Relaxed point defects in TaN (P-62m)

Each is one defect in a periodic cell, named by the atoms that it adds and removes. Nearby atoms may have rearranged, and its site needn't be the most stable one. Unless it was free, the lattice is the bulk crystal's, which may come from another functional.

One interstitial He atom (HeN9Ta9), relaxed in r2SCAN with the lattice free:
19
Lattice="7.9331 4.4859 -0.0136 -7.933 -13.4577 0.0136 -13.2167 -22.4295 -2.9142" pbc="T T T"
N -19.522 -33.151 -2.865
N -13.734 -26.955 -2.854
N -11.589 -25.244 -2.879
Ta -15.747 -26.955 -2.749
He -3.664 -13.497 -1.551
Ta -10.532 -20.952 -1.46
Ta -2.599 -10.528 -1.473
Ta -7.897 -19.457 -1.448
Ta -7.897 -16.509 -1.448
Ta -5.39 -15.07 -1.436
Ta -5.39 -11.924 -1.436
Ta -5.145 -9.011 -0.106
N -3.14 -9.011 -0.023
N -1.023 -7.265 -0.018
N -3.645 -6.252 -0.008
N -1.023 -1.786 -0.018
Ta 0.066 -0.039 -0.008
N 2.131 -0.039 -0.012
N 4.288 1.687 -0.022
